Relaxed structures: amorphous SiO2/HfO2 with an oxide layer of 75% Tm and 25% Pa

Each slab has the added oxide between SiO2 below and HfO2 above. Learned potentials melted, quenched and relaxed it. DFT then relaxed only its middle, for up to 12 steps.

A slab (Hf24O110Pa2Si24Tm6), relaxed in r2SCAN:
166
Lattice="10.5 0 0 0 10.5 0 0 0 29" pbc="T T F"
O 7.008 1.477 5.113
O 7.602 4.289 5.146
O 7.91 9.407 5.198
O 3.692 1.853 5.313
O 3.615 4.779 5.414
O 8.846 6.849 5.371
O 2.352 7.379 5.489
O 5.194 10.15 5.517
O 0.074 8.82 5.721
O 2.514 9.981 5.815
Si 6.789 10.482 5.757
Si 7.038 2.917 5.883
Si 9.007 8.393 5.924
Si 7.943 5.652 6.018
Si 3.836 0.393 6.067
Si 3.943 3.288 6.068
Si 2.973 6.073 6.236
Si 1.629 8.667 6.209
O 6.534 6.389 6.33
O 5.534 3.272 6.423
O 8.116 2.613 7.049
O 1.665 5.462 6.987
O 4.109 6.675 7.242
O 2.869 3.189 7.297
O 8.678 5.124 7.382
O 6.96 10.434 7.378
O 8.649 8.45 7.522
O 0.127 3.354 7.601
O 3.984 0.674 7.672
Si 5.672 6.67 7.662
Si 1.584 4.051 7.765
O 1.655 8.47 7.836
Si 9.042 3.619 7.897
Si 7.398 9.168 8.298
O 6.181 8.06 8.357
O 5.913 5.393 8.63
O 5.594 2.561 9.062
Si 4.598 1.184 9.158
O 8.108 3.669 9.276
O 1.789 4.593 9.288
Si 6.452 3.939 9.436
Tm 1.358 8.913 9.748
O 8.002 9.636 9.706
O 5.158 10.309 9.813
O 3.014 7.156 9.906
O 1.013 0.446 9.981
O 3.35 1.72 10.088
Si 2.032 5.912 10.178
O 0.547 6.767 10.316
Tm 4.875 8.299 10.548
Si 2.157 1.022 10.956
O 6.294 4.21 11.041
O 6.835 7.812 11.142
Si 7.899 8.979 11.198
O 2.785 9.988 11.43
O 9.53 8.508 11.46
O 2.292 5.228 11.612
Si 10.129 7.027 11.655
O 9.024 5.928 11.94
O 6.39 1.841 12.132
O 1.707 1.803 12.284
O 7.534 10.047 12.328
Si 6.769 3.377 12.365
O 8.442 3.447 12.525
O 4.045 8.09 12.49
O 0.781 6.921 12.872
Si 3.599 9.561 12.862
Si 1.567 5.406 13.011
Si 6.434 0.513 13.065
Si 9.111 4.794 13.099
O 4.892 10.496 13.07
O 0.23 4.385 13.18
O 6.302 3.934 13.786
Tm 0.653 2.26 14.032
O 2.456 9.796 14.013
O 2.478 5.077 14.216
O 9.271 8.003 14.392
O 10.286 0.374 14.502
O 6.976 0.74 14.544
O 8.593 5.265 14.537
Pa 0.631 8.886 14.573
Hf 7.163 3.74 15.604
O 2.059 7.495 15.607
O 4.655 8.569 15.721
Tm 8.493 0.35 15.892
O 8.765 2.532 15.954
O 1.162 3.043 15.963
Hf 8.499 7.013 15.957
O 5.551 2.711 16.12
Tm 1.881 5.082 16.192
O 6.883 5.791 16.323
Si 3.505 7.614 16.317
O 7.449 8.84 16.379
O 10.305 6.101 16.494
O 10.378 9.12 16.533
O 3.908 6.059 16.629
Pa 5.678 9.415 17.455
O 6.896 0.751 17.629
Tm 10.491 2.534 17.716
O 3.37 8.264 17.818
O 6.79 3.899 17.887
Hf 5.536 5.537 17.882
Hf 5.417 2.295 18.01
O 9.478 0.547 18.118
O 4.199 0.616 18.065
O 8.808 7.454 18.145
O 4.165 3.971 18.207
O 9.261 4.127 18.296
O 5.913 7.478 18.322
O 1.407 4.761 18.376
Hf 10.216 5.87 18.505
Hf 10.332 9.162 18.54
O 1.687 2.231 19.108
O 0.873 7.403 19.151
O 1.515 9.814 19.28
O 6.747 9.455 19.486
Hf 7.961 0.665 19.603
Hf 2.792 3.963 19.639
Hf 2.917 0.674 19.66
O 6.652 2.227 19.743
Hf 7.836 3.94 19.708
O 6.575 5.641 19.736
Hf 7.504 7.512 19.746
Hf 2.759 7.815 19.678
O 3.576 5.955 20.016
O 9.163 2.322 20.191
O 3.99 2.366 20.216
O 9.078 5.895 20.22
O 9.143 9.312 20.168
O 3.92 9.376 20.228
O 2.699 0.625 21.821
O 7.949 0.608 21.821
O 2.699 4.119 21.815
O 7.949 4.109 21.815
O 2.699 7.627 21.818
O 7.949 7.611 21.819
O 5.228 0.616 22.014
O 10.478 0.618 22.017
O 5.228 4.116 22.011
O 10.478 4.115 22.017
O 5.228 7.619 22.013
O 10.476 7.62 22.018
Hf 4.113 2.366 22.3
Hf 9.364 2.365 22.302
Hf 4.116 5.867 22.296
Hf 9.366 5.865 22.302
Hf 4.112 9.368 22.303
Hf 9.362 9.368 22.305
Hf 1.449 0.621 23.408
Hf 6.697 0.611 23.405
Hf 1.454 4.118 23.403
Hf 6.701 4.111 23.401
Hf 1.451 7.621 23.405
Hf 6.699 7.611 23.404
O 0.303 2.37 23.833
O 2.746 2.374 23.776
O 5.552 2.364 23.828
O 7.993 2.359 23.773
O 0.308 5.87 23.828
O 2.749 5.871 23.769
O 5.555 5.864 23.825
O 7.998 5.855 23.774
O 0.301 9.373 23.834
O 2.744 9.372 23.778
O 5.551 9.364 23.831
O 7.993 9.356 23.779

A slab (Hf24O110Pa2Si24Tm6), relaxed in r2SCAN:
166
Lattice="10.5 0 0 0 10.5 0 0 0 29" pbc="T T F"
O 0.666 5.363 5.098
O 9.705 2.914 5.18
O 4.953 0.424 5.539
O 2.442 7.147 5.468
O 10.183 0.298 5.607
O 7.594 1.298 5.618
O 0.193 8.203 5.705
O 2.316 9.972 5.705
Si 10.303 4.247 5.914
O 4.221 5.457 5.947
Si 0.956 6.766 5.922
Si 9.18 1.547 5.957
O 5.508 2.968 6.074
Si 6.073 1.426 6.221
O 6.653 5.391 6.212
O 4.506 8.368 6.167
Si 0.749 9.684 6.17
Si 3.874 9.891 6.242
O 9.153 5.271 6.373
Si 3.725 6.947 6.404
Si 5.353 4.503 6.591
O 0.578 3.699 7.235
Si 7.882 5.614 7.217
O 0.909 6.389 7.521
O 9.308 1.839 7.555
O 6.154 0.969 7.787
O 0.769 9.697 7.804
O 3.804 10.355 7.806
O 7.91 7.113 7.868
O 3.369 6.848 8
O 5.13 4.514 8.212
Si 10.492 2.656 8.331
O 7.689 4.542 8.438
O 1.204 1.643 8.709
Si 2.011 6.292 8.706
Si 4.909 0.551 8.755
Si 0.82 0.082 9.114
Si 6.352 4.741 9.317
O 2.026 4.877 9.501
Si 7.79 7.261 9.461
O 4.352 1.849 9.631
O 9.603 3.042 9.718
O 7.626 8.86 9.663
O 6.47 6.313 9.825
O 9.89 10.357 9.847
O 7.702 1.173 9.87
O 1.794 7.362 9.936
O 5.314 10.019 9.899
O 2.005 10.133 10.075
Si 8.341 10.231 10.294
Si 8.127 2.63 10.441
O 6.793 3.619 10.407
O 8.982 6.812 10.473
Si 2.124 4.593 11.112
O 4.26 7.395 11.134
Si 4.069 2.099 11.202
O 3.335 3.551 11.28
Si 2.708 7.449 11.302
Tm 5.855 8.7 11.438
Si 2.046 10.286 11.677
O 0.819 3.985 11.775
O 8.005 9.992 11.833
O 3.241 0.892 11.969
O 8.42 2.399 12.04
O 2.26 5.987 12.038
Si 8.808 6.947 12.102
O 2.327 8.77 12.226
O 0.748 0.43 12.299
O 5.302 2.366 12.252
O 7.263 7.119 12.528
Tm 10.474 2.283 12.557
O 9.786 8.112 12.705
O 9.289 5.591 12.904
O 5.482 10.117 12.905
Tm 7.121 0.802 13.24
Si 5.067 3.148 13.727
O 5.886 4.486 13.827
O 3.532 3.017 14.228
Pa 0.664 5.336 14.157
O 0.662 3.214 14.318
Si 9.795 8.394 14.325
Tm 7.495 5.703 14.411
Tm 4.224 0.121 14.533
O 5.743 1.942 14.615
O 10.099 9.902 14.783
O 0.468 7.347 14.882
O 8.442 7.76 15.007
O 4.817 8.644 15.098
O 7.112 10.449 15.247
O 2.237 0.7 15.334
O 9.514 5.146 15.478
Hf 2.193 2.813 15.745
O 2.006 4.936 15.763
O 8.129 2.807 16.03
O 6.455 6.359 16.232
Pa 6.424 8.632 16.235
Hf 0.67 0.085 16.385
Hf 6.578 1.708 16.546
O 4.779 0.455 16.619
O 0.406 2.066 16.688
Tm 9.671 6.8 17.072
Hf 9.467 3.52 17.344
O 0.323 8.694 17.253
O 3.045 3.188 17.532
O 5.766 3.31 17.555
O 8.017 8.275 17.553
O 0.388 4.96 17.843
O 7.444 0.57 17.903
O 8.327 5.174 17.923
Hf 6.369 5.237 18.032
O 4.778 8.634 18.031
Hf 2.324 5.076 18.115
O 1.83 10.447 18.069
O 4.331 5.733 18.245
Hf 3.804 10.408 18.313
O 2.237 7.026 18.874
O 9.149 2.447 18.956
Hf 0.966 8.638 19.172
Hf 4.497 3.201 19.322
O 9.859 7.332 19.279
O 4.616 1.283 19.352
O 6.34 6.869 19.416
Hf 4.262 7.43 19.48
Hf 7.956 8.048 19.535
Hf 8.237 0.855 19.644
O 9.649 9.892 19.837
O 6.133 4.206 19.902
O 2.839 4.266 19.905
O 3.002 9.2 19.914
O 6.783 9.672 19.974
O 1.084 2.931 21.575
O 4.587 2.928 21.57
O 8.085 2.932 21.57
O 1.092 8.181 21.557
O 4.587 8.18 21.568
O 8.086 8.182 21.561
O 1.09 0.211 21.754
O 4.591 0.207 21.766
O 8.088 0.209 21.761
O 1.092 5.456 21.759
O 4.589 5.456 21.76
O 8.089 5.459 21.758
Hf 6.339 4.342 22.049
Hf 2.838 9.593 22.046
Hf 9.839 9.597 22.04
Hf 2.84 4.34 22.053
Hf 9.838 4.344 22.054
Hf 6.34 9.594 22.051
Hf 1.092 6.933 23.143
Hf 8.09 6.932 23.146
Hf 1.088 1.676 23.155
Hf 4.59 1.679 23.155
Hf 8.089 1.681 23.154
Hf 4.59 6.927 23.15
O 2.839 2.973 23.529
O 6.337 2.973 23.524
O 9.832 2.977 23.531
O 2.834 8.225 23.52
O 6.342 8.222 23.523
O 9.84 8.227 23.51
O 2.835 0.53 23.574
O 6.342 0.531 23.582
O 9.841 0.532 23.571
O 2.841 5.782 23.575
O 6.34 5.781 23.574
O 9.841 5.787 23.573

A slab (Hf24O110Pa2Si24Tm6), relaxed in r2SCAN:
166
Lattice="10.5 0 0 0 10.5 0 0 0 30" pbc="T T F"
O 9.567 7.525 5.441
O 6.724 8.22 5.42
O 1.742 6.793 5.897
O 4.538 7.1 5.941
Si 8.147 7.855 6.209
Si 0.199 6.823 6.419
Si 5.357 8.448 6.358
O 7.968 3.675 6.59
O 10.166 5.298 6.669
Si 3.17 6.574 6.669
O 4.016 9.436 6.7
O 6.979 1.038 6.882
O 5.403 3.307 6.87
O 3.407 5.007 6.921
O 8.493 9.266 6.991
O 7.877 6.436 7.054
Si 6.842 2.643 7.218
Si 8.683 5.002 7.275
O 6.141 8.973 7.715
Si 7.304 10.127 7.703
Si 4.506 4.257 7.836
O 0.11 7.643 7.821
O 3.148 7.397 8.074
Si 3.329 9.028 8.149
O 1.824 9.548 8.398
O 5.345 5.358 8.75
O 6.963 2.756 8.828
O 3.683 3.305 8.848
O 8.854 4.557 8.849
Si 0.592 8.653 8.985
O 7.638 0.006 9.229
O 9.391 1.949 9.475
O 4.172 9.455 9.464
O 10.077 9.801 9.469
Si 8.34 3.21 9.591
Si 9.026 0.409 9.948
Si 5.164 5.763 10.326
O 0.947 7.824 10.345
Si 3.484 3.245 10.448
O 4.317 7.132 10.66
O 8.894 7.293 10.729
O 1.935 3.518 10.766
Si 4.828 8.695 10.753
O 6.617 5.964 10.947
O 3.928 1.812 11.045
O 6.432 8.546 10.95
O 8.051 3.544 11.122
O 4.348 4.53 11.085
O 0.326 5.508 11.441
Si 10.382 7.074 11.364
O 8.791 0.326 11.547
Si 7.423 7.299 11.487
O 6.225 0.833 11.81
Si 1.016 4.131 11.947
O 4.163 9.699 11.934
Si 4.645 0.801 12.099
O 10.337 3.081 12.299
Si 7.62 0.668 12.632
Si 8.76 3.401 12.58
O 0.043 7.72 12.839
O 7.649 7.265 13.025
O 2.997 7.066 13.237
O 7.971 2.133 13.26
O 1.939 4.278 13.282
Tm 1.847 8.805 13.315
O 4.303 1.308 13.58
O 8.564 4.627 13.567
Pa 3.882 5.418 13.845
O 7.475 10.061 13.764
O 5.236 3.732 14.072
O 1.951 0.177 14.277
Tm 9.097 6.633 14.481
Si 4.793 2.331 14.743
O 5.285 6.615 14.721
O 9.636 2.747 15.251
Tm 0.924 3.855 15.34
Tm 7.561 3.561 15.413
Si 7.541 9.686 15.365
O 6.131 1.742 15.45
O 1.724 8.51 15.456
O 0.381 5.83 15.582
O 8.121 8.199 15.605
O 3.057 4.97 15.819
Si 1.89 10.136 15.792
O 7.813 5.657 15.92
O 3.796 2.335 16.031
O 6.052 9.544 16.045
O 8.375 0.317 16.093
Pa 6.241 6.918 16.579
O 0.69 0.218 16.663
Tm 2.021 6.731 16.713
O 3.312 10.21 16.68
Hf 5.083 0.652 16.905
Hf 9.658 1.564 16.9
O 5.82 4.471 16.934
O 0.616 3.115 17.341
O 8.104 2.94 17.433
O 4.178 7.506 17.369
Hf 4.073 3.813 17.943
O 5.134 2.094 18.368
O 1.64 8.005 18.444
O 6.75 6.477 18.495
O 2.206 5.42 18.56
Hf 3.507 9.052 18.609
O 9.431 0.539 18.747
Hf 7.266 4.282 18.697
O 5.269 10.148 18.713
O 9.277 4.99 18.928
Hf 0.706 4.081 19.061
O 9.066 8.058 19.073
O 2.024 10.39 19.115
O 2.6 2.91 19.252
Hf 0.136 9.275 19.285
O 5.252 4.474 19.355
O 7.317 2.642 20.027
Hf 5.7 1.158 20.203
O 3.796 7.964 20.211
O 0.179 2.616 20.307
Tm 5.417 6.401 20.338
Hf 9.231 6.547 20.316
Hf 1.984 1.381 20.399
Hf 8.961 1.469 20.432
Hf 2.127 6.719 20.377
O 0.451 7.918 20.74
O 7.328 0.181 20.845
O 0.487 5.385 20.781
O 7.437 5.579 20.817
O 0.213 0.141 20.908
O 3.864 0.635 20.866
O 3.609 5.482 20.97
O 2.067 1.403 22.522
O 5.579 1.404 22.519
O 9.072 1.41 22.519
O 2.076 6.652 22.514
O 5.571 6.655 22.517
O 9.071 6.658 22.514
O 2.073 4.123 22.71
O 5.572 4.125 22.707
O 9.072 4.13 22.714
O 2.07 9.375 22.712
O 5.572 9.377 22.716
O 9.071 9.38 22.71
Hf 0.323 5.242 22.997
Hf 3.822 5.241 22.997
Hf 7.321 5.244 22.997
Hf 0.321 10.495 23.003
Hf 3.821 10.489 23.002
Hf 7.322 10.495 23.004
Hf 2.071 2.656 24.105
Hf 5.573 2.658 24.101
Hf 9.072 2.657 24.106
Hf 2.07 7.903 24.1
Hf 5.571 7.904 24.103
Hf 9.07 7.908 24.099
O 0.319 1.362 24.48
O 3.824 1.361 24.472
O 7.326 1.363 24.479
O 0.323 3.805 24.529
O 3.822 3.803 24.527
O 7.319 3.806 24.526
O 0.324 6.611 24.468
O 3.822 6.609 24.472
O 7.32 6.612 24.471
O 0.319 9.053 24.527
O 3.818 9.051 24.53
O 7.322 9.053 24.529

A slab (Hf24O110Pa2Si24Tm6), relaxed in r2SCAN:
166
Lattice="10.5 0 0 0 10.5 0 0 0 29" pbc="T T F"
O 8.241 4.316 5.009
O 5.349 4.508 5.141
O 0.232 5.026 5.128
O 10.277 2.437 5.53
O 2.716 5.594 5.542
O 0.695 7.567 5.599
Si 9.689 3.949 5.715
Si 6.854 4.629 5.824
O 0.072 10.287 5.777
Si 1.188 6.043 5.946
O 8.18 1.117 5.971
O 2.595 9.152 5.958
Si 3.985 4.705 6.067
O 5.634 1.477 6.191
Si 9.772 1.103 6.329
O 3.477 3.138 6.306
O 6.851 6.189 6.333
Si 0.996 9.025 6.265
O 5.046 8.304 6.77
Si 7.044 1.832 6.886
Si 4.295 1.884 7.003
O 6.988 3.467 6.975
Si 3.743 9.258 7.107
O 3.729 0.395 7.32
O 9.613 4.097 7.342
O 4.532 5.652 7.318
Si 5.669 6.847 7.273
O 0.929 5.877 7.557
O 0.747 9.041 7.876
O 9.845 1.242 7.98
O 7.288 1.22 8.382
O 4.702 2.615 8.387
Si 10.188 5.199 8.38
O 3.22 8.6 8.5
O 8.946 6.193 8.665
O 6.398 7.083 8.698
Si 8.718 0.992 9.13
Si 1.744 8.772 9.158
Si 7.611 6.423 9.565
O 0.206 4.489 9.699
O 2.456 3.043 9.796
O 8.775 10.023 9.803
Si 4.047 2.56 9.869
O 1.411 7.471 10.091
O 3.931 0.986 10.229
O 1.774 9.984 10.239
O 7.268 5.06 10.274
O 8.97 2.057 10.356
Si 1.425 3.962 10.581
O 7.941 7.605 10.623
O 4.853 3.324 10.978
Si 8.246 9.108 11.042
Si 2.885 0.211 11.176
O 2.187 5.204 11.24
Si 1.783 6.743 11.488
O 6.937 9.822 11.696
Si 9.509 2.536 11.785
O 0.53 3.248 11.792
Tm 6.383 4.292 11.944
O 3.915 9.761 12.023
O 9.409 8.953 12.161
O 2.16 1.139 12.26
O 3.035 7.348 12.289
O 0.439 6.704 12.45
O 8.589 3.639 12.547
O 5.4 6.018 12.509
O 9.773 1.412 12.929
Si 4.298 6.881 13.201
Si 9.994 7.898 13.222
Pa 5.524 10.217 13.22
O 6.171 2.658 13.604
Hf 1.17 1.962 13.752
Tm 10.141 4.924 13.904
O 8.927 6.876 13.93
O 1.909 4.036 14.048
O 4.95 8.166 14.024
O 0.428 8.647 14.241
O 7.154 0.072 14.449
O 4.351 1.056 14.45
O 3.677 6.128 14.535
Tm 8.18 2.34 14.551
Si 5.154 2.406 14.855
O 10.265 3.007 14.906
O 8.155 4.584 15.133
Si 2.996 4.714 15.055
O 4.197 3.639 15.204
O 1.307 0.844 15.335
O 10.395 5.761 15.898
O 6.161 2.159 16.141
Tm 0.972 9.311 16.09
O 8.793 1.152 16.204
Pa 8.339 6.356 16.154
Hf 4.554 7.734 16.165
O 6.169 6.22 16.439
O 2.816 8.493 16.374
O 8.659 8.509 16.422
Hf 7.52 10.111 16.425
O 2.438 5.232 16.458
O 5.693 9.274 16.514
Tm 0.119 1.986 16.819
Hf 0.887 5.231 17.707
O 0.381 0.044 17.829
O 1.64 3.184 17.869
O 9.766 3.859 17.917
O 4.412 6.986 18.116
O 3.982 1.517 18.227
Hf 5.838 2.179 18.16
O 4.651 3.885 18.228
O 10.392 6.939 18.246
O 7.229 0.59 18.27
Hf 5.817 5.521 18.471
O 7.74 6.193 18.544
O 7.081 3.616 19.004
Hf 2.963 3.172 19.195
O 2.283 5.341 19.334
O 2.289 8.969 19.524
Hf 8.931 3.533 19.662
Hf 9.07 7.169 19.702
Hf 0.81 10.356 19.678
Tm 3.893 10.441 19.69
Hf 3.399 7.109 19.822
O 7.674 8.779 19.806
O 2.148 1.382 20.019
O 9.531 1.551 20.092
Hf 7.523 0.103 20.195
O 5.682 1.317 20.206
O 9.796 5.233 20.303
O 4.944 5.623 20.267
O 4.791 8.624 20.337
O 10.203 8.812 20.348
O 3.593 3.461 21.911
O 8.843 3.455 21.911
O 3.592 6.956 21.91
O 8.842 6.959 21.91
O 3.591 10.455 21.909
O 8.841 10.457 21.912
O 0.873 3.456 22.107
O 6.121 3.456 22.109
O 0.871 6.952 22.108
O 6.121 6.958 22.106
O 0.869 10.455 22.107
O 6.122 10.457 22.108
Hf 5.01 1.706 22.392
Hf 10.258 1.706 22.393
Hf 5.007 5.207 22.394
Hf 10.258 5.204 22.394
Hf 5.007 8.707 22.393
Hf 10.257 8.703 22.393
Hf 2.345 3.455 23.497
Hf 7.595 3.456 23.498
Hf 2.345 6.953 23.497
Hf 7.593 6.957 23.496
Hf 2.344 10.454 23.494
Hf 7.595 10.456 23.498
O 1.2 1.706 23.92
O 3.641 1.708 23.862
O 6.449 1.706 23.922
O 8.892 1.709 23.869
O 1.198 5.204 23.924
O 3.641 5.209 23.869
O 6.448 5.208 23.921
O 8.889 5.207 23.866
O 1.2 8.704 23.917
O 3.642 8.706 23.868
O 6.45 8.709 23.92
O 8.893 8.706 23.869

A slab (Hf24O110Pa2Si24Tm6), relaxed in r2SCAN:
166
Lattice="10.5 0 0 0 10.5 0 0 0 29" pbc="T T F"
O 6.974 1.133 5.089
O 1.548 0.157 5.313
O 4.211 0.313 5.269
O 9.504 0.503 5.279
O 8.792 3.213 5.279
Si 8.408 1.641 5.677
O 10.424 8.464 5.807
Si 5.689 0.572 5.939
O 9.564 5.928 5.927
Si 2.854 0.858 5.985
Si 0.152 10.073 5.972
O 3.076 2.492 6.06
Si 8.686 4.574 6.224
O 7.142 5.053 6.205
O 6.045 9.573 6.434
Si 9.586 7.378 6.704
O 4.683 4.481 6.822
O 8.088 7.968 6.803
O 5.433 1.809 6.976
Si 4.251 2.934 7.122
O 8.391 1.663 7.312
Si 5.97 5.375 7.269
O 5.741 6.997 7.348
Si 6.633 8.383 7.346
O 2.651 0.529 7.595
O 0.215 10.229 7.608
O 0.504 2.255 7.65
O 9.149 4.119 7.718
Si 9.465 2.589 8.114
Si 1.196 0.878 8.229
O 10.138 7.206 8.237
O 3.826 2.789 8.661
O 6.43 4.784 8.705
O 6.766 9.087 8.789
O 9.207 2.57 9.713
Si 9.638 6.751 9.665
O 1.24 0.806 9.817
O 5.889 1.231 9.939
Si 4.592 2.245 10.008
O 10.267 5.463 10.197
O 8.47 7.634 10.226
Si 6.178 4.753 10.323
Si 7.323 8.831 10.282
O 7.969 10.271 10.674
O 5.265 3.5 10.759
O 3.513 1.523 10.911
O 7.696 4.57 10.893
O 5.308 5.997 10.881
O 2.75 5.082 11.043
Si 8.7 3.288 11.094
Si 2.147 0.711 11.173
Si 6.896 0.885 11.174
O 6.194 8.47 11.335
O 2.483 9.655 11.45
O 7.72 2.162 11.787
Si 3.908 5.898 11.755
Tm 0.919 5.207 11.999
O 9.913 3.567 12.12
O 3.271 7.355 12.166
O 1.441 1.343 12.426
O 0.172 7.109 12.415
O 6.169 0.418 12.55
Si 2.804 8.792 12.78
O 4.241 5.245 13.226
O 8.221 8.556 13.27
Hf 6.128 8.87 13.293
Tm 0.398 2.454 13.726
O 4.042 9.323 13.713
O 1.575 8.827 13.884
O 9.228 1.166 14.047
O 1.581 4.318 14.044
O 5.771 7.138 14.134
Pa 9.853 7.773 14.128
Tm 7.055 1.545 14.207
O 8.996 5.82 14.223
Si 4.58 6.143 14.527
O 7.403 3.637 14.615
O 6.805 9.935 14.992
Si 8.579 4.604 15.185
O 3.369 6.92 15.322
O 9.983 3.799 15.449
Si 9.575 0.819 15.605
O 5.42 1.762 15.711
Tm 2.798 8.943 15.745
O 9.316 9.7 15.729
O 4.951 5.214 15.791
O 0.768 6.751 15.821
O 0.614 1.26 15.868
Pa 1.378 4.803 16.071
O 8.034 7.704 16.156
Si 7.737 9.277 16.15
O 8.299 1.518 16.325
Tm 6.131 3.668 16.466
O 4.774 9.025 16.547
O 7.927 5.048 16.625
Hf 5.045 0.366 17.133
O 2.98 0.361 17.345
O 2.172 3.186 17.534
Tm 4.606 6.766 17.455
O 7.143 9.972 17.545
O 10.423 5.296 17.823
O 2.662 8.156 17.911
O 9.99 0.149 18.035
Hf 1.188 1.378 18.036
O 2.8 5.566 17.975
Hf 8.331 6.618 17.98
O 6.481 2.286 18.188
O 9.95 2.625 18.184
O 9.998 7.856 18.174
O 5.487 4.886 18.308
O 6.523 7.423 18.257
Hf 8.326 1.355 18.431
Hf 1.217 6.79 18.579
O 4.942 10.381 19.156
Hf 2.802 3.987 19.439
O 8.19 5.105 19.368
Hf 9.972 4.078 19.538
Hf 6.53 8.994 19.542
Hf 3.123 9.397 19.493
O 1.423 0.003 19.561
Hf 6.431 3.775 19.599
Hf 9.966 9.335 19.591
O 8.16 10.412 19.839
O 1.332 2.666 19.927
O 4.558 3.023 20.047
O 1.22 5.262 19.969
O 8.299 7.906 20.012
O 4.645 7.989 20.014
O 8.257 2.689 20.067
O 1.244 8.054 20.104
O 2.961 3.908 21.684
O 6.473 3.906 21.687
O 9.969 3.908 21.687
O 2.965 9.156 21.679
O 6.473 9.156 21.681
O 9.968 9.156 21.68
O 2.963 1.379 21.879
O 6.469 1.378 21.876
O 9.966 1.38 21.881
O 2.967 6.628 21.879
O 6.465 6.626 21.875
O 9.965 6.627 21.88
Hf 1.215 2.495 22.17
Hf 4.716 2.493 22.163
Hf 8.218 2.497 22.168
Hf 1.215 7.742 22.161
Hf 4.717 7.743 22.164
Hf 8.216 7.744 22.162
Hf 2.965 5.156 23.271
Hf 6.466 5.159 23.27
Hf 9.965 5.157 23.273
Hf 2.965 10.404 23.266
Hf 6.468 10.407 23.266
Hf 9.966 10.404 23.267
O 1.218 3.86 23.646
O 4.713 3.861 23.634
O 8.221 3.862 23.645
O 1.218 9.107 23.636
O 4.717 9.111 23.634
O 8.219 9.11 23.637
O 1.215 1.05 23.696
O 4.717 1.052 23.688
O 8.215 1.054 23.695
O 1.214 6.304 23.694
O 4.717 6.304 23.697
O 8.212 6.305 23.693
